Relaxed surfaces of Ag2CdSnTe4 (I-42m)

Miller indices refer to the conventional cell with roughly a = 6.5 Å, c = 13.1 Å. A slab's termination, or an adsorbate's site, needn't be the most stable one. Unless it was free, the lattice is the bulk crystal's, which may come from another functional.

A (001) slab with H added as an adsorbate (4 Ag, 2 Cd, 1 H, 2 Sn and 8 Te atoms, net moment 1 μB), relaxed in RPBE with the first 11 atoms held:
17
Lattice="6.6233 0 0 0 6.6233 0 0 0 27.7299" pbc="T T F"
Ag 0 3.312 7.237
Te 1.933 1.52 7.55
Te 4.69 5.103 7.55
Cd 0 0 9.216
Sn 3.312 3.312 9.31
Te 4.987 1.728 10.994
Te 1.636 4.895 10.994
Ag 3.312 0 12.48
Ag 0 3.312 12.75
Te 1.676 1.584 14.236
Te 4.948 5.04 14.236
Sn 0.001 6.623 15.913
Cd 3.311 3.313 16.01
Te 5.231 1.778 17.666
Te 1.392 4.845 17.664
Ag 3.305 0.004 18.377
H 3.397 0.069 20.063

A (001) slab with H added as an adsorbate (4 Ag, 2 Cd, 1 H, 2 Sn and 8 Te atoms), relaxed in RPBE with the first 11 atoms held:
17
Lattice="6.6233 0 0 0 6.6233 0 0 0 27.7299" pbc="T T F"
Ag 0 3.312 7.237
Te 1.933 1.52 7.55
Te 4.69 5.103 7.55
Cd 0 0 9.216
Sn 3.312 3.312 9.31
Te 4.987 1.728 10.994
Te 1.636 4.895 10.994
Ag 3.312 0 12.48
Ag 0 3.312 12.75
Te 1.676 1.584 14.236
Te 4.948 5.04 14.236
Sn 0.002 -0.001 15.914
Cd 3.34 3.286 16.041
Te 5.103 1.629 17.697
Te 1.226 4.739 17.689
Ag 3.752 5.8 17.959
H 5.374 5.225 18.08

A (001) slab with O added as an adsorbate (4 Ag, 2 Cd, 1 O, 2 Sn and 8 Te atoms), relaxed in RPBE with the first 11 atoms held:
17
Lattice="6.6233 0 0 0 6.6233 0 0 0 27.7299" pbc="T T F"
Ag 0 3.312 7.237
Te 1.933 1.52 7.55
Te 4.69 5.103 7.55
Cd 0 0 9.216
Sn 3.312 3.312 9.31
Te 4.987 1.728 10.994
Te 1.636 4.895 10.994
Ag 3.312 0 12.48
Ag 0 3.312 12.75
Te 1.676 1.584 14.236
Te 4.948 5.04 14.236
Sn 6.526 0.078 15.865
Cd 3.471 3.224 16.074
O 0.455 5.056 16.916
Te 5.407 1.807 17.773
Te 1.903 4.487 18.165
Ag 3.591 6.527 18.154

A (001) slab with O added as an adsorbate (4 Ag, 2 Cd, 1 O, 2 Sn and 8 Te atoms), relaxed in RPBE with the first 11 atoms held:
17
Lattice="6.6233 0 0 0 6.6233 0 0 0 27.7299" pbc="T T F"
Ag 0 3.312 7.237
Te 1.933 1.52 7.55
Te 4.69 5.103 7.55
Cd 0 0 9.216
Sn 3.312 3.312 9.31
Te 4.987 1.728 10.994
Te 1.636 4.895 10.994
Ag 3.312 0 12.48
Ag 0 3.312 12.75
Te 1.676 1.584 14.236
Te 4.948 5.04 14.236
Sn 6.6 0.038 15.916
Cd 3.313 3.32 16.005
Te 1.241 4.726 17.586
Te 5.402 2.019 17.768
Ag 2.959 6.358 18.62
O 4.511 1.048 19.164

A (001) slab (4 Ag, 2 Cd, 2 Sn and 8 Te atoms), relaxed in r2SCAN+rVV10:
16
Lattice="6.3332 0 0 0 6.3332 0 0 0 27.2307" pbc="T T F"
Ag 0 3.167 8.472
Te 1.903 1.395 8.612
Te 4.43 4.938 8.612
Cd 0 0 10.245
Sn 3.167 3.167 10.369
Te 4.849 1.689 12.023
Te 1.485 4.644 12.023
Ag 3.167 0 13.337
Ag 0 3.167 13.894
Te 1.682 1.477 15.208
Te 4.651 4.856 15.208
Sn 0 0 16.862
Cd 3.167 3.167 16.986
Te 5.07 1.771 18.618
Te 1.263 4.562 18.618
Ag 3.167 0 18.759

A (211) slab (8 Ag, 4 Cd, 4 Sn and 16 Te atoms), relaxed in r2SCAN+rVV10 with the first 12 atoms held:
32
Lattice="7.8238 0 0 0.1338 11.8917 0 0 0 25.0882" pbc="T T F"
Te 5.347 5.942 10.624
Cd 2.697 6.804 10.974
Te 3.915 1.704 11.275
Ag 1.349 2.559 11.665
Te 2.738 9.405 12.031
Sn 0.134 10.205 12.357
Te 1.352 5.075 12.731
Ag 6.609 5.96 13.048
Te 0.086 0.854 13.389
Cd 5.26 1.715 13.74
Te 6.612 8.507 14.04
Ag 4.046 9.362 14.431
Te 3.807 2.551 7.168
Te 3.131 11.775 7.573
Ag 2.106 4.444 8.07
Te 1.904 7.082 8.306
Cd 0.58 0.118 8.92
Te 0.073 2.845 9.163
Ag 7.334 7.36 9.437
Sn 5.21 3.36 9.552
Te 6.699 10.121 9.868
Ag 3.991 11.06 10.148
Te 5.254 4.35 14.794
Sn 2.586 5.141 15.228
Te 3.907 0.011 15.562
Ag 1.228 0.994 16.023
Cd 0.637 9.009 16.066
Te 3.003 7.629 16.39
Ag 6.949 3.448 16.645
Te 1.696 3.486 17.236
Sn 5.888 0.982 17.347
Te 0.243 11.047 17.863

A (102) slab (10 Ag, 5 Cd, 5 Sn and 20 Te atoms), relaxed in r2SCAN+rVV10:
40
Lattice="6.3332 0 0 0 18.0296 0 0 0 23.5058" pbc="T T F"
Te 1.635 2.444 6.517
Te 1.478 11.417 6.714
Te 1.757 6.949 7.179
Te 1.652 15.862 7.176
Cd 0.425 0.343 7.741
Ag 0.618 4.554 7.844
Ag 0.329 13.59 7.897
Sn 0.589 9.251 8.045
Ag 2.548 2.428 9.063
Ag 2.528 11.297 9.26
Te 4.474 0.261 9.409
Te 4.746 4.335 9.448
Te 4.486 13.389 9.483
Sn 3.163 15.842 9.469
Cd 3.318 6.731 9.557
Te 4.657 9.311 9.585
Ag 6.124 0.215 11.585
Te 1.577 2.314 11.668
Te 1.436 15.966 11.703
Sn 6.275 4.565 11.753
Te 1.577 6.817 11.838
Te 1.436 11.194 11.803
Cd 6.206 13.58 11.753
Ag 6.124 8.915 11.921
Cd 3.318 2.4 13.949
Te 4.657 17.849 13.921
Sn 3.163 11.318 14.037
Te 4.486 13.772 14.023
Te 4.746 4.795 14.058
Te 4.474 8.87 14.097
Ag 2.528 15.863 14.246
Ag 2.548 6.702 14.442
Sn 0.589 17.909 15.461
Ag 0.329 13.571 15.609
Ag 0.618 4.577 15.662
Cd 0.425 8.788 15.765
Te 1.757 2.182 16.327
Te 1.652 11.299 16.33
Te 1.478 15.743 16.792
Te 1.635 6.687 16.989

A (001) slab (6 Ag, 3 Cd, 3 Sn and 12 Te atoms), relaxed in r2SCAN+rVV10 with the first 10 atoms held:
24
Lattice="6.3332 0 0 0 6.3332 0 0 0 33.646" pbc="T T F"
Ag 3.167 0 13.615
Ag 0 3.167 13.615
Te 1.555 1.555 15.182
Te 4.778 4.778 15.182
Sn 0 0 16.823
Cd 3.167 3.167 16.823
Te 4.778 1.555 18.464
Te 1.555 4.778 18.464
Ag 3.167 0 20.031
Ag 0 3.167 20.031
Ag 0 3.167 8.44
Te 1.899 1.402 8.581
Te 4.434 4.932 8.581
Cd 0 0 10.219
Sn 3.167 3.167 10.343
Te 4.76 1.6 11.997
Te 1.574 4.733 11.997
Te 1.574 1.6 21.649
Te 4.76 4.733 21.649
Sn 3.167 3.167 23.303
Cd 0 0 23.427
Te 4.434 1.402 25.065
Te 1.899 4.932 25.065
Ag 0 3.167 25.206

A (001) slab with O added as an adsorbate (4 Ag, 2 Cd, 1 O, 2 Sn and 8 Te atoms), relaxed in r2SCAN+rVV10 with the first 11 atoms held:
17
Lattice="6.4143 0 0 0 6.4143 0 0 0 27.3471" pbc="T T F"
Ag 0 3.207 7.384
Te 1.778 1.298 7.493
Te 4.637 5.116 7.493
Cd 3.207 3.207 9.118
Sn 0 0 9.226
Te 4.91 1.682 10.865
Te 1.504 4.732 10.865
Ag 3.207 0 12.174
Ag 0 3.207 12.673
Te 1.703 1.525 13.982
Te 4.711 4.889 13.982
Sn 3.125 3.301 15.562
Cd 0.097 6.257 15.78
O 4.795 2.784 16.511
Te 1.384 4.29 17.439
Ag 3.215 6.167 17.582
Te 5.245 1.372 17.806

A (001) slab with O added as an adsorbate (4 Ag, 2 Cd, 1 O, 2 Sn and 8 Te atoms), relaxed in r2SCAN+rVV10 with the first 11 atoms held:
17
Lattice="6.4143 0 0 0 6.4143 0 0 0 27.3471" pbc="T T F"
Ag 0 3.207 7.384
Te 1.778 1.298 7.493
Te 4.637 5.116 7.493
Cd 3.207 3.207 9.118
Sn 0 0 9.226
Te 4.91 1.682 10.865
Te 1.504 4.732 10.865
Ag 3.207 0 12.174
Ag 0 3.207 12.673
Te 1.703 1.525 13.982
Te 4.711 4.889 13.982
Sn 3.254 3.188 15.596
Cd 6.381 0.069 15.76
Te 1.185 4.228 17.133
Te 5.031 2.025 17.551
Ag 2.6 6.12 18.024
O 3.795 1.201 18.723

A (001) slab with S added as an adsorbate (4 Ag, 2 Cd, 1 S, 2 Sn and 8 Te atoms), relaxed in r2SCAN+rVV10 with the first 11 atoms held:
17
Lattice="6.4143 0 0 0 6.4143 0 0 0 27.3471" pbc="T T F"
Ag 0 3.207 7.384
Te 1.778 1.298 7.493
Te 4.637 5.116 7.493
Cd 3.207 3.207 9.118
Sn 0 0 9.226
Te 4.91 1.682 10.865
Te 1.504 4.732 10.865
Ag 3.207 0 12.174
Ag 0 3.207 12.673
Te 1.703 1.525 13.982
Te 4.711 4.889 13.982
Sn 3.177 3.191 15.734
Cd 6.307 0.005 15.802
Ag 2.689 6.013 15.825
Te 1.018 4.149 17.258
Te 5.02 1.887 17.513
S 3.364 0.273 18.097

A (001) slab with S added as an adsorbate (4 Ag, 2 Cd, 1 S, 2 Sn and 8 Te atoms, net moment 0.7 μB), relaxed in r2SCAN+rVV10 with the first 11 atoms held:
17
Lattice="6.4143 0 0 0 6.4143 0 0 0 27.3471" pbc="T T F"
Ag 0 3.207 7.384
Te 1.778 1.298 7.493
Te 4.637 5.116 7.493
Cd 3.207 3.207 9.118
Sn 0 0 9.226
Te 4.91 1.682 10.865
Te 1.504 4.732 10.865
Ag 3.207 0 12.174
Ag 0 3.207 12.673
Te 1.703 1.525 13.982
Te 4.711 4.889 13.982
Cd 6.261 0.122 15.603
Sn 3.146 3.163 15.765
Te 5.311 2.106 17.408
Te 1.546 4.897 17.391
S 1.782 2.1 17.768
Ag 3.464 0.232 17.921

A (001) slab (4 Ag, 2 Cd, 2 Sn and 8 Te atoms), relaxed in r2SCAN+rVV10 with the first 11 atoms held:
16
Lattice="6.4143 0 0 0 6.4143 0 0 0 27.3471" pbc="T T F"
Ag 0 3.207 7.384
Te 1.778 1.298 7.493
Te 4.637 5.116 7.493
Cd 3.207 3.207 9.118
Sn 0 0 9.226
Te 4.91 1.682 10.865
Te 1.504 4.732 10.865
Ag 3.207 0 12.174
Ag 0 3.207 12.673
Te 1.703 1.525 13.982
Te 4.711 4.889 13.982
Sn 3.207 3.207 15.621
Cd 6.414 0.001 15.73
Te 4.982 1.909 17.355
Te 1.43 4.505 17.353
Ag 3.207 6.414 17.475

A (001) slab with Ag2Te4 beyond the crystal's formula (10 Ag, 4 Cd, 4 Sn and 20 Te atoms), relaxed in r2SCAN+rVV10:
38
Lattice="6.4143 0 0 0 12.8287 0 0 0 30.4872" pbc="T T F"
Te 5.489 5.557 7.113
Te 1.223 7.261 7.354
Ag 3.392 6.091 8.789
Ag 5.586 3.901 9.24
Ag 0.644 9.005 9.338
Te 1.791 11.28 10.241
Te 4.592 1.602 10.268
Te 1.629 4.714 10.374
Te 4.687 8.034 10.369
Cd 6.409 0.019 11.826
Cd 6.401 6.434 11.986
Sn 3.174 9.684 12.034
Sn 3.183 3.139 12.084
Te 4.831 11.249 13.63
Te 1.544 1.574 13.691
Te 4.806 4.758 13.686
Te 1.583 8.08 13.681
Ag 3.203 6.428 15.17
Ag 3.177 12.783 15.209
Ag 6.41 3.193 15.317
Ag 6.384 9.668 15.279
Te 4.791 1.542 16.806
Te 1.599 4.863 16.801
Te 4.751 8.047 16.797
Te 1.624 11.201 16.858
Sn 6.39 6.482 18.403
Cd 3.194 3.187 18.501
Sn 6.381 12.766 18.453
Cd 3.202 9.603 18.661
Te 1.48 1.587 20.118
Te 4.836 4.908 20.114
Te 1.385 8.02 20.219
Te 4.998 11.17 20.246
Ag 3.851 0.617 21.149
Ag 2.379 5.72 21.247
Ag 0.185 3.53 21.698
Te 4.43 2.361 23.133
Te 2.282 4.065 23.374

A (001) slab with CdSnTe4 beyond the crystal's formula (6 Ag, 4 Cd, 4 Sn and 16 Te atoms), relaxed in r2SCAN+rVV10:
30
Lattice="6.4143 0 0 0 12.8287 0 0 0 27.3471" pbc="T T F"
Te 4.985 1.924 8.725
Te 1.405 10.888 8.731
Ag 3.19 12.824 8.656
Te 1.855 5.004 8.786
Te 4.591 7.853 8.786
Cd 6.397 12.822 10.316
Sn 3.262 3.324 10.439
Cd 0.02 6.428 10.412
Sn 3.154 9.508 10.434
Te 1.673 1.608 12.018
Te 4.723 11.202 12.046
Te 4.864 4.806 12.184
Te 1.584 8.044 12.215
Ag 0.081 3.141 13.654
Ag 3.288 6.48 13.693
Ag 6.342 9.689 13.669
Ag 3.134 12.761 13.679
Te 4.791 1.577 15.132
Te 1.657 4.816 15.163
Te 4.88 8.014 15.329
Te 1.516 11.248 15.301
Sn 6.361 0.114 16.913
Cd 3.228 3.194 16.935
Sn 0.055 6.297 16.908
Cd 3.19 9.628 17.031
Te 1.384 1.768 18.561
Te 5.062 4.618 18.561
Te 1.777 7.697 18.622
Te 4.612 11.562 18.616
Ag 6.397 9.626 18.691

A (001) slab with CdSnTe4 beyond the crystal's formula (6 Ag, 4 Cd, 4 Sn and 16 Te atoms), relaxed in r2SCAN+rVV10:
30
Lattice="6.4143 0 0 0 12.8287 0 0 0 27.3471" pbc="T T F"
Ag 3.182 0.003 8.649
Te 4.974 1.931 8.708
Te 1.406 10.887 8.71
Te 1.946 5.102 8.819
Te 4.508 7.761 8.812
Cd 6.394 12.824 10.293
Cd 0.021 6.433 10.447
Sn 3.13 9.511 10.441
Sn 3.286 3.328 10.459
Te 1.659 1.619 11.997
Te 4.729 11.193 12.024
Te 4.905 4.777 12.202
Te 1.561 8.075 12.23
Ag 3.318 6.503 13.628
Ag 3.108 12.74 13.634
Ag 0.111 3.118 13.72
Ag 6.315 9.71 13.713
Te 4.768 1.546 15.117
Te 1.698 4.845 15.145
Te 1.522 11.257 15.324
Te 4.866 8.002 15.35
Sn 6.338 0.111 16.906
Cd 3.228 3.188 16.9
Sn 0.079 6.293 16.889
Cd 3.187 9.626 17.054
Te 1.3 1.86 18.535
Te 5.153 4.52 18.528
Te 1.767 7.691 18.639
Te 4.613 11.563 18.637
Ag 6.389 9.619 18.698

A (001) slab with CdSnTe4 beyond the crystal's formula (6 Ag, 4 Cd, 4 Sn and 16 Te atoms, net moment 2 μB), relaxed in r2SCAN+rVV10:
30
Lattice="6.4143 0 0 0 12.8287 0 0 0 27.3471" pbc="T T F"
Ag 3.179 12.827 8.643
Te 4.967 1.928 8.69
Te 1.407 10.884 8.701
Te 2.032 5.196 8.833
Te 4.424 7.68 8.833
Cd 6.388 12.822 10.282
Sn 3.317 3.335 10.467
Cd 0.026 6.441 10.471
Sn 3.102 9.511 10.463
Te 1.643 1.648 11.967
Te 4.74 11.169 12.014
Te 4.941 4.761 12.21
Te 1.535 8.093 12.252
Ag 3.341 6.515 13.57
Ag 3.083 12.737 13.564
Ag 0.134 3.106 13.777
Ag 6.29 9.714 13.783
Te 4.743 1.528 15.096
Te 1.733 4.861 15.137
Te 1.533 11.281 15.333
Te 4.851 7.973 15.38
Sn 6.309 0.11 16.884
Cd 3.233 3.181 16.876
Sn 0.11 6.286 16.88
Cd 3.181 9.628 17.065
Te 1.217 1.941 18.515
Te 5.239 4.426 18.514
Te 4.614 11.567 18.646
Te 1.76 7.694 18.657
Ag 6.386 9.623 18.704

A (001) slab with Ag2Te4 beyond the crystal's formula (4 Ag, 1 Cd, 1 Sn and 8 Te atoms, net moment 0.9 μB), relaxed in r2SCAN+rVV10:
14
Lattice="6.4143 0 0 0 6.4143 0 0 0 24.0136" pbc="T T F"
Te 5.446 0.968 7.346
Te 0.968 5.446 7.346
Ag 3.207 0 8.695
Ag 0 3.207 8.695
Te 1.649 1.649 10.325
Te 4.765 4.765 10.325
Cd 0 0 12.007
Sn 3.207 3.207 12.007
Te 4.765 1.649 13.688
Te 1.649 4.765 13.688
Ag 3.207 0 15.318
Ag 0 3.207 15.318
Te 0.968 0.968 16.667
Te 5.446 5.446 16.667
